Relaxed surfaces of InAlSn4Na2 (Cc)

Miller indices refer to the conventional cell with roughly a = 9.0 Å, b = 9.0 Å, c = 12.1 Å, beta = 111.8°. A slab's termination, or an adsorbate's site, needn't be the most stable one. Unless it was free, the lattice is the bulk crystal's, which may come from another functional.

A (001) slab (2 Al, 2 In, 4 Na and 8 Sn atoms), relaxed in r2SCAN+rVV10 with the first 6 atoms held:
16
Lattice="6.3308 0 0 -0.0099 6.3308 0 0 0 25.4317" pbc="T T F"
Sn 4.358 3.037 11.318
Sn 0.25 4.936 11.398
Na 3.551 6.109 12.333
Na 0.406 1.755 13.099
Sn 3.432 2.944 14.057
Sn 1.199 4.832 14.148
Na 0.057 5.003 7.729
Sn 1.221 2 8.027
Sn 3.011 0.017 8.914
Al 2.247 3.866 9.829
In 5.597 0.903 9.885
In 2.516 0.694 15.6
Al 5.404 3.91 15.625
Sn 6.196 1.453 16.564
Sn 4.429 5.765 17.437
Na 1.353 4.748 17.68
